Relaxed structures from a DFT study of interstitial Mg at the threading edge (a-type) dislocation in GaN (P63mc)

They can include metastable forms and reference structures, such as a clean host or a free molecule. Learned potentials proposed many of the starting structures, and made any amorphous part.

The host after the guest has left (340 Ga and 340 N atoms, net moment 2 μB), relaxed in r2SCAN:
680
Lattice="27.1075 0 -0.0001 1.6682 27.6389 -0.0003 0 0 10.3674" pbc="T T T"
Ga 19.419 0.182 0.012
Ga 22.795 0.161 0.003
Ga 16.031 0.346 0.013
Ga 12.637 0.55 0.009
Ga 5.902 0.698 -0.001
Ga 9.258 0.708 0.004
Ga 17.807 2.948 0.004
Ga 21.125 2.88 0.001
Ga 14.45 3.109 0.004
Ga 11.042 3.32 0.001
Ga 7.588 3.467 0.001
Ga 19.52 5.633 -0.001
Ga 18.045 8.441 0.002
Ga 21.166 8.377 -0.001
Ga 14.962 8.582 0.002
Ga 19.653 11.191 0.004
Ga 16.622 11.334 0.005
Ga 13.631 11.533 0
Ga 21.199 13.933 0.003
Ga 18.192 14.086 0.01
Ga 15.207 14.292 0.007
Ga 12.227 14.507 0.001
Ga 19.756 16.819 0.016
Ga 16.783 17.052 0.019
Ga 13.782 17.243 0.01
Ga 10.736 17.368 0.001
Ga 18.451 19.802 0.033
Ga 15.414 19.98 0.022
Ga 12.329 20.107 0.009
Ga 17.293 22.653 0.02
Ga 14.056 22.808 0.013
Ga 10.838 22.897 0.003
Ga 22.706 25.037 0.042
Ga 19.267 25.214 0.027
Ga 26.293 25.192 0.011
Ga 15.874 25.43 0.018
Ga 9.239 25.639 0
Ga 12.539 25.583 0.008
Ga 21.38 19.551 0.085
Ga 20.64 22.403 0.098
N 24.145 19.499 1.797
N 25.174 22.594 1.848
N 21.164 8.383 1.949
N 24.296 8.403 1.944
N 27.408 8.516 1.939
N 14.956 8.598 1.95
N 3.343 8.729 1.932
N 11.944 8.812 1.935
N 6.174 9.134 1.888
N 9.128 9.195 1.882
N 19.657 11.208 1.945
N 22.715 11.169 1.937
N 25.767 11.25 1.929
N 1.666 11.45 1.926
N 16.63 11.354 1.948
N 13.639 11.557 1.942
N 4.601 11.76 1.915
N 10.705 11.829 1.921
N 7.645 11.916 1.912
N 21.201 13.957 1.936
N 24.226 13.977 1.917
N 18.203 14.108 1.949
N 27.217 14.173 1.913
N 15.221 14.317 1.949
N 3.076 14.444 1.918
N 12.243 14.53 1.938
N 6.113 14.615 1.921
N 9.195 14.641 1.928
N 22.719 16.688 1.905
N 19.756 16.837 1.947
N 25.688 16.873 1.885
N 1.543 17.153 1.909
N 4.577 17.333 1.919
N 7.657 17.406 1.931
N 10.742 17.382 1.941
N 27.052 19.868 1.889
N 2.991 20.046 1.906
N 6.09 20.145 1.93
N 9.213 20.169 1.943
N 28.331 22.707 1.898
N 4.414 22.831 1.934
N 7.626 22.901 1.946
N 2.594 25.423 1.945
N 19.426 0.143 1.981
N 22.782 0.138 1.973
N 16.035 0.312 1.978
N 26.209 0.319 1.96
N 2.511 0.507 1.959
N 12.639 0.52 1.973
N 5.905 0.679 1.967
N 9.259 0.689 1.972
N 17.81 2.923 1.97
N 21.119 2.863 1.966
N 24.437 2.903 1.963
N 0.711 3.053 1.96
N 14.451 3.08 1.969
N 4.128 3.249 1.965
N 11.044 3.287 1.971
N 7.589 3.458 1.981
N 19.516 5.626 1.96
N 22.763 5.609 1.957
N 16.255 5.72 1.963
N 26.035 5.675 1.956
N 2.256 5.831 1.958
N 12.942 5.89 1.965
N 5.675 6.099 1.971
N 9.526 6.169 1.972
N 18.043 8.451 1.952
N 16.791 17.076 1.96
N 13.792 17.264 1.951
N 21.34 19.585 2.039
N 18.425 19.816 1.971
N 15.404 19.996 1.963
N 12.327 20.116 1.952
N 17.258 22.653 1.973
N 14.046 22.804 1.966
N 10.837 22.892 1.956
N 22.744 24.972 2.004
N 19.267 25.179 1.996
N 26.306 25.24 1.959
N 15.873 25.404 1.979
N 5.937 25.57 1.953
N 9.242 25.624 1.961
N 12.541 25.566 1.969
N 20.554 22.399 2.085
Ga 24.165 21.242 2.439
Ga 25.722 18.677 2.546
Ga 1.522 18.997 2.548
Ga 26.806 21.732 2.485
Ga 19.455 2.003 2.599
Ga 22.782 1.996 2.593
Ga 26.162 2.148 2.592
Ga 16.095 2.156 2.6
Ga 2.458 2.337 2.593
Ga 12.703 2.36 2.601
Ga 5.887 2.53 2.598
Ga 9.287 2.546 2.6
Ga 21.136 4.71 2.593
Ga 24.412 4.747 2.59
Ga 17.864 4.77 2.595
Ga 0.628 4.883 2.59
Ga 14.555 4.918 2.595
Ga 4.018 5.078 2.596
Ga 11.167 5.124 2.598
Ga 7.573 5.317 2.635
Ga 19.583 7.468 2.595
Ga 22.738 7.451 2.592
Ga 25.892 7.513 2.589
Ga 16.446 7.56 2.597
Ga 1.908 7.652 2.589
Ga 13.354 7.711 2.595
Ga 4.941 7.862 2.591
Ga 10.355 7.921 2.591
Ga 21.177 10.217 2.593
Ga 24.267 10.238 2.587
Ga 18.1 10.289 2.598
Ga 15.065 10.44 2.596
Ga 27.333 10.353 2.583
Ga 3.238 10.567 2.581
Ga 12.073 10.649 2.589
Ga 6.159 10.929 2.582
Ga 9.155 10.976 2.583
Ga 19.663 13.033 2.598
Ga 22.723 12.991 2.586
Ga 25.777 13.077 2.575
Ga 16.649 13.191 2.599
Ga 1.673 13.287 2.572
Ga 13.662 13.397 2.594
Ga 4.637 13.573 2.578
Ga 10.689 13.636 2.59
Ga 7.657 13.713 2.583
Ga 21.202 15.761 2.596
Ga 24.258 15.785 2.569
Ga 18.203 15.933 2.607
Ga 27.251 16.001 2.56
Ga 15.229 16.156 2.602
Ga 3.107 16.273 2.569
Ga 6.131 16.433 2.579
Ga 12.232 16.353 2.596
Ga 9.191 16.457 2.588
Ga 22.743 18.45 2.595
Ga 19.782 18.636 2.621
Ga 16.847 18.914 2.614
Ga 13.826 19.096 2.603
Ga 4.559 19.163 2.569
Ga 7.652 19.233 2.583
Ga 10.752 19.209 2.593
Ga 18.748 21.628 2.619
Ga 15.593 21.822 2.606
Ga 2.842 21.872 2.555
Ga 12.411 21.947 2.596
Ga 6.031 21.975 2.577
Ga 9.223 22 2.587
Ga 20.925 24.233 2.641
Ga 24.65 24.262 2.554
Ga 17.496 24.472 2.614
Ga 28.063 24.502 2.564
Ga 14.16 24.636 2.602
Ga 4.299 24.655 2.575
Ga 7.598 24.734 2.585
Ga 10.872 24.727 2.593
Ga 22.773 26.867 2.602
Ga 19.356 27.027 2.606
Ga 26.214 27.053 2.589
Ga 2.518 27.243 2.585
Ga 15.954 27.239 2.604
Ga 5.906 27.406 2.588
Ga 12.581 27.409 2.598
Ga 9.248 27.468 2.593
Ga 7.668 8.428 2.713
Ga 21.553 21.149 3.229
N 23.596 21.28 4.227
N 24.411 4.763 4.549
N 0.622 4.906 4.548
N 19.586 7.466 4.543
N 22.736 7.451 4.539
N 25.885 7.513 4.534
N 1.892 7.646 4.528
N 16.457 7.553 4.542
N 13.378 7.696 4.534
N 4.912 7.839 4.519
N 10.396 7.891 4.518
N 7.677 8.138 4.508
N 21.175 10.208 4.535
N 24.268 10.229 4.528
N 18.096 10.274 4.54
N 27.338 10.34 4.523
N 15.06 10.418 4.538
N 3.248 10.549 4.519
N 12.068 10.627 4.528
N 6.178 10.884 4.5
N 9.145 10.936 4.499
N 19.652 13.015 4.536
N 22.721 12.98 4.524
N 25.784 13.065 4.512
N 16.633 13.165 4.54
N 1.686 13.27 4.513
N 13.648 13.373 4.536
N 4.654 13.548 4.51
N 10.677 13.612 4.521
N 7.661 13.69 4.511
N 21.184 15.744 4.526
N 24.247 15.781 4.497
N 18.179 15.903 4.544
N 27.243 15.996 4.497
N 15.212 16.131 4.545
N 3.117 16.251 4.507
N 12.22 16.334 4.535
N 6.138 16.416 4.515
N 9.188 16.442 4.525
N 22.681 18.46 4.503
N 19.721 18.594 4.547
N 25.62 18.705 4.464
N 1.503 18.973 4.487
N 13.815 19.08 4.548
N 4.555 19.15 4.514
N 7.651 19.224 4.527
N 10.748 19.198 4.538
N 26.703 21.682 4.473
N 2.808 21.869 4.513
N 6.021 21.977 4.532
N 9.22 22.002 4.543
N 24.586 24.321 4.542
N 28.036 24.522 4.53
N 4.291 24.674 4.539
N 7.597 24.749 4.547
N 2.513 27.274 4.549
N 19.452 2.018 4.565
N 22.783 2.016 4.56
N 16.097 2.176 4.563
N 26.159 2.176 4.554
N 2.458 2.371 4.555
N 12.705 2.388 4.564
N 5.89 2.555 4.567
N 9.288 2.567 4.57
N 21.136 4.72 4.552
N 17.867 4.781 4.555
N 14.564 4.933 4.555
N 4.014 5.107 4.558
N 11.175 5.147 4.561
N 7.583 5.327 4.592
N 16.824 18.888 4.558
N 18.712 21.614 4.587
N 15.584 21.819 4.566
N 12.408 21.946 4.553
N 20.932 24.183 4.613
N 17.5 24.484 4.582
N 10.874 24.74 4.555
N 14.164 24.651 4.566
N 22.762 26.883 4.577
N 19.36 27.038 4.575
N 26.203 27.079 4.556
N 15.956 27.266 4.568
N 5.907 27.432 4.553
N 12.582 27.431 4.564
N 9.25 27.488 4.559
Ga 24.938 22.462 5.042
Ga 25.68 16.892 5.149
Ga 27.017 19.863 5.115
Ga 28.235 22.681 5.149
Ga 19.428 0.166 5.194
Ga 22.791 0.162 5.186
Ga 16.034 0.34 5.196
Ga 26.204 0.339 5.183
Ga 2.506 0.533 5.181
Ga 12.636 0.551 5.193
Ga 5.901 0.698 5.183
Ga 9.256 0.708 5.188
Ga 17.81 2.943 5.188
Ga 21.123 2.879 5.186
Ga 24.442 2.925 5.181
Ga 0.708 3.079 5.181
Ga 14.451 3.106 5.187
Ga 4.126 3.281 5.181
Ga 11.042 3.32 5.185
Ga 7.588 3.467 5.184
Ga 19.52 5.633 5.183
Ga 22.765 5.618 5.181
Ga 16.26 5.728 5.182
Ga 26.032 5.687 5.176
Ga 2.249 5.844 5.172
Ga 12.948 5.899 5.175
Ga 5.675 6.123 5.169
Ga 9.518 6.202 5.168
Ga 18.045 8.44 5.186
Ga 21.166 8.377 5.183
Ga 24.296 8.398 5.179
Ga 27.406 8.508 5.176
Ga 14.961 8.58 5.186
Ga 3.337 8.712 5.176
Ga 11.954 8.789 5.18
Ga 6.211 9.08 5.159
Ga 9.105 9.141 5.155
Ga 19.653 11.19 5.188
Ga 22.719 11.157 5.18
Ga 25.776 11.24 5.172
Ga 16.62 11.329 5.189
Ga 1.677 11.436 5.169
Ga 13.629 11.531 5.184
Ga 4.623 11.735 5.167
Ga 10.687 11.801 5.175
Ga 7.647 11.893 5.169
Ga 21.197 13.935 5.187
Ga 24.235 13.971 5.168
Ga 18.184 14.075 5.194
Ga 27.23 14.168 5.161
Ga 15.202 14.288 5.19
Ga 3.094 14.427 5.164
Ga 12.224 14.506 5.185
Ga 6.12 14.601 5.17
Ga 9.187 14.626 5.177
Ga 22.711 16.677 5.178
Ga 19.73 16.79 5.21
Ga 16.769 17.044 5.201
Ga 1.549 17.146 5.151
Ga 13.773 17.241 5.194
Ga 4.579 17.323 5.165
Ga 7.652 17.397 5.175
Ga 10.73 17.368 5.185
Ga 21.246 19.511 5.189
Ga 24.06 19.609 5.165
Ga 18.386 19.782 5.227
Ga 2.964 20.037 5.158
Ga 15.385 19.98 5.206
Ga 6.076 20.141 5.171
Ga 12.315 20.108 5.193
Ga 9.203 20.164 5.182
Ga 20.446 22.344 5.217
Ga 17.226 22.661 5.218
Ga 4.377 22.831 5.166
Ga 14.032 22.811 5.198
Ga 7.61 22.906 5.178
Ga 10.826 22.898 5.187
Ga 22.774 25 5.195
Ga 19.265 25.2 5.215
Ga 26.274 25.233 5.17
Ga 2.574 25.434 5.172
Ga 15.867 25.434 5.201
Ga 5.927 25.585 5.177
Ga 9.236 25.639 5.184
Ga 12.535 25.585 5.192
N 27.052 19.851 7.035
N 25.126 22.527 6.992
N 26.193 0.294 7.146
N 2.505 0.499 7.144
N 24.436 2.898 7.146
N 0.705 3.044 7.145
N 4.126 3.246 7.149
N 19.517 5.624 7.144
N 22.764 5.608 7.141
N 16.256 5.719 7.147
N 26.034 5.673 7.139
N 2.254 5.828 7.142
N 12.942 5.89 7.149
N 21.165 8.383 7.133
N 24.296 8.403 7.128
N 18.043 8.451 7.136
N 27.408 8.516 7.123
N 14.956 8.598 7.133
N 3.342 8.729 7.116
N 11.944 8.812 7.119
N 6.174 9.133 7.072
N 9.128 9.195 7.066
N 19.657 11.208 7.129
N 22.715 11.17 7.121
N 25.766 11.252 7.112
N 16.629 11.353 7.132
N 1.665 11.453 7.109
N 13.638 11.556 7.126
N 4.601 11.76 7.098
N 10.704 11.829 7.104
N 7.644 11.916 7.096
N 21.199 13.958 7.119
N 24.225 13.981 7.101
N 18.201 14.106 7.133
N 27.213 14.184 7.099
N 15.22 14.316 7.133
N 3.076 14.444 7.1
N 12.243 14.53 7.122
N 6.112 14.615 7.105
N 9.194 14.642 7.112
N 22.715 16.687 7.094
N 19.749 16.835 7.142
N 25.672 16.904 7.078
N 16.789 17.075 7.143
N 1.544 17.153 7.087
N 4.576 17.333 7.104
N 13.79 17.264 7.134
N 7.656 17.407 7.115
N 10.741 17.382 7.125
N 21.304 19.516 7.085
N 24.089 19.677 7.065
N 2.979 20.04 7.096
N 15.403 19.995 7.148
N 6.085 20.144 7.114
N 12.326 20.116 7.137
N 9.211 20.169 7.127
N 28.264 22.673 7.087
N 4.392 22.822 7.115
N 7.619 22.899 7.13
N 10.835 22.891 7.141
N 26.262 25.176 7.136
N 2.578 25.406 7.131
N 5.931 25.565 7.137
N 9.24 25.623 7.145
N 19.426 0.137 7.164
N 22.779 0.126 7.156
N 16.035 0.31 7.161
N 12.64 0.519 7.157
N 5.902 0.676 7.151
N 9.258 0.688 7.156
N 17.81 2.921 7.153
N 21.121 2.859 7.15
N 14.451 3.079 7.153
N 11.044 3.286 7.155
N 7.588 3.457 7.165
N 5.674 6.098 7.155
N 9.526 6.169 7.155
N 18.425 19.814 7.168
N 20.546 22.405 7.154
N 17.27 22.646 7.174
N 14.049 22.803 7.152
N 22.74 24.956 7.171
N 19.269 25.175 7.179
N 15.873 25.402 7.162
N 12.54 25.565 7.153
Ga 24.26 15.794 7.746
Ga 27.236 16.024 7.734
Ga 22.782 18.484 7.712
Ga 25.63 18.769 7.67
Ga 1.5 18.99 7.74
Ga 2.807 21.865 7.749
Ga 19.456 2 7.781
Ga 22.783 1.988 7.778
Ga 26.155 2.133 7.775
Ga 16.095 2.155 7.784
Ga 2.455 2.331 7.777
Ga 12.703 2.359 7.784
Ga 5.886 2.529 7.782
Ga 9.287 2.545 7.784
Ga 21.137 4.707 7.777
Ga 24.412 4.743 7.774
Ga 17.864 4.768 7.779
Ga 0.625 4.877 7.773
Ga 14.555 4.917 7.779
Ga 4.016 5.076 7.78
Ga 11.167 5.123 7.782
Ga 7.572 5.316 7.819
Ga 22.738 7.45 7.775
Ga 19.583 7.467 7.779
Ga 25.892 7.512 7.772
Ga 16.447 7.56 7.78
Ga 1.907 7.65 7.772
Ga 13.354 7.711 7.779
Ga 4.94 7.861 7.775
Ga 10.355 7.92 7.775
Ga 21.177 10.217 7.777
Ga 24.267 10.238 7.77
Ga 18.1 10.288 7.782
Ga 15.064 10.439 7.78
Ga 27.333 10.354 7.765
Ga 3.236 10.568 7.763
Ga 12.072 10.649 7.773
Ga 6.159 10.928 7.766
Ga 9.155 10.976 7.767
Ga 19.663 13.033 7.781
Ga 22.723 12.993 7.768
Ga 25.776 13.081 7.756
Ga 16.648 13.19 7.784
Ga 1.669 13.293 7.754
Ga 13.662 13.397 7.777
Ga 4.636 13.573 7.762
Ga 10.689 13.636 7.773
Ga 7.657 13.713 7.767
Ga 21.204 15.764 7.78
Ga 18.199 15.931 7.793
Ga 15.228 16.156 7.786
Ga 3.104 16.272 7.752
Ga 6.13 16.433 7.763
Ga 12.232 16.354 7.78
Ga 9.19 16.458 7.772
Ga 19.787 18.635 7.823
Ga 16.846 18.912 7.803
Ga 13.825 19.096 7.788
Ga 4.552 19.163 7.754
Ga 7.649 19.233 7.767
Ga 10.751 19.209 7.777
Ga 18.774 21.621 7.828
Ga 26.729 21.634 7.766
Ga 15.599 21.819 7.797
Ga 12.412 21.946 7.782
Ga 6.019 21.974 7.759
Ga 9.22 22 7.771
Ga 20.927 24.229 7.804
Ga 24.572 24.212 7.766
Ga 17.497 24.471 7.801
Ga 28.043 24.468 7.752
Ga 4.291 24.647 7.759
Ga 14.161 24.635 7.787
Ga 7.594 24.732 7.769
Ga 10.872 24.727 7.777
Ga 22.77 26.861 7.782
Ga 19.356 27.027 7.791
Ga 26.196 27.015 7.779
Ga 2.51 27.229 7.771
Ga 15.954 27.238 7.788
Ga 5.903 27.402 7.771
Ga 12.581 27.408 7.782
Ga 9.247 27.467 7.777
Ga 7.668 8.428 7.896
Ga 21.737 21.136 7.942
N 22.715 18.425 9.65
N 25.708 18.671 9.613
N 26.841 21.578 9.629
N 19.451 2.029 9.747
N 22.786 2.016 9.743
N 16.095 2.181 9.746
N 26.158 2.171 9.735
N 2.457 2.369 9.739
N 12.705 2.387 9.748
N 5.89 2.554 9.75
N 21.137 4.721 9.736
N 17.866 4.784 9.738
N 24.412 4.763 9.732
N 0.621 4.903 9.731
N 14.563 4.936 9.738
N 4.014 5.105 9.741
N 11.174 5.147 9.745
N 19.586 7.466 9.726
N 22.736 7.45 9.723
N 25.885 7.512 9.717
N 1.893 7.643 9.711
N 16.457 7.555 9.725
N 13.379 7.698 9.718
N 4.914 7.837 9.703
N 10.397 7.892 9.702
N 7.679 8.136 9.692
N 21.175 10.208 9.719
N 24.269 10.227 9.711
N 18.097 10.275 9.723
N 27.341 10.335 9.706
N 15.063 10.421 9.722
N 3.252 10.545 9.702
N 12.07 10.629 9.712
N 6.181 10.881 9.684
N 9.147 10.936 9.683
N 19.654 13.017 9.719
N 22.723 12.977 9.707
N 25.791 13.055 9.695
N 16.639 13.173 9.725
N 1.695 13.261 9.694
N 13.652 13.376 9.72
N 4.662 13.541 9.693
N 10.681 13.613 9.704
N 7.665 13.689 9.694
N 21.193 15.742 9.71
N 24.268 15.761 9.68
N 18.2 15.921 9.73
N 27.271 15.975 9.674
N 15.225 16.137 9.73
N 3.136 16.235 9.689
N 12.228 16.335 9.719
N 6.146 16.413 9.699
N 9.194 16.442 9.708
N 1.545 18.932 9.679
N 16.87 18.899 9.745
N 4.574 19.146 9.697
N 13.836 19.082 9.734
N 7.661 19.224 9.711
N 10.759 19.199 9.722
N 2.849 21.872 9.699
N 12.425 21.946 9.738
N 6.038 21.978 9.714
N 9.231 22.002 9.726
N 24.517 24.533 9.688
N 28.04 24.511 9.714
N 14.17 24.649 9.75
N 4.297 24.675 9.722
N 7.601 24.75 9.73
N 10.878 24.74 9.739
N 26.202 27.057 9.74
N 2.514 27.269 9.732
N 5.909 27.433 9.736
N 12.583 27.429 9.748
N 9.251 27.488 9.742
N 9.288 2.566 9.753
N 7.582 5.326 9.776
N 19.83 18.646 9.757
N 21.971 21.227 9.775
N 18.848 21.636 9.789
N 15.625 21.819 9.753
N 20.925 24.243 9.789
N 17.509 24.487 9.764
N 22.756 26.911 9.757
N 19.354 27.054 9.758
N 15.956 27.264 9.752
Ga 6.213 9.077 10.342
Ga 9.106 9.141 10.338
Ga 27.24 14.152 10.341
Ga 3.103 14.418 10.347
Ga 22.73 16.65 10.349
Ga 25.715 16.849 10.317
Ga 1.573 17.127 10.336
Ga 4.587 17.32 10.346
Ga 24.155 19.392 10.3
Ga 27.072 19.864 10.302
Ga 2.98 20.038 10.327
Ga 28.222 22.649 10.301
Ga 4.395 22.832 10.347
Ga 26.205 0.333 10.364
Ga 2.507 0.531 10.364
Ga 24.443 2.925 10.365
Ga 0.708 3.076 10.363
Ga 4.126 3.28 10.364
Ga 22.766 5.618 10.364
Ga 16.259 5.73 10.365
Ga 26.033 5.686 10.36
Ga 2.249 5.842 10.355
Ga 12.947 5.901 10.358
Ga 5.675 6.121 10.353
Ga 9.517 6.203 10.351
Ga 24.297 8.397 10.362
Ga 27.407 8.505 10.359
Ga 3.339 8.709 10.359
Ga 11.955 8.79 10.364
Ga 22.719 11.155 10.363
Ga 25.779 11.233 10.356
Ga 1.681 11.429 10.352
Ga 4.626 11.73 10.351
Ga 10.688 11.801 10.359
Ga 7.649 11.892 10.353
Ga 24.242 13.955 10.352
Ga 6.124 14.599 10.353
Ga 9.189 14.626 10.36
Ga 7.658 17.397 10.358
Ga 6.086 20.142 10.353
Ga 9.212 20.164 10.365
Ga 7.621 22.907 10.36
Ga 2.575 25.426 10.353
Ga 5.93 25.586 10.359
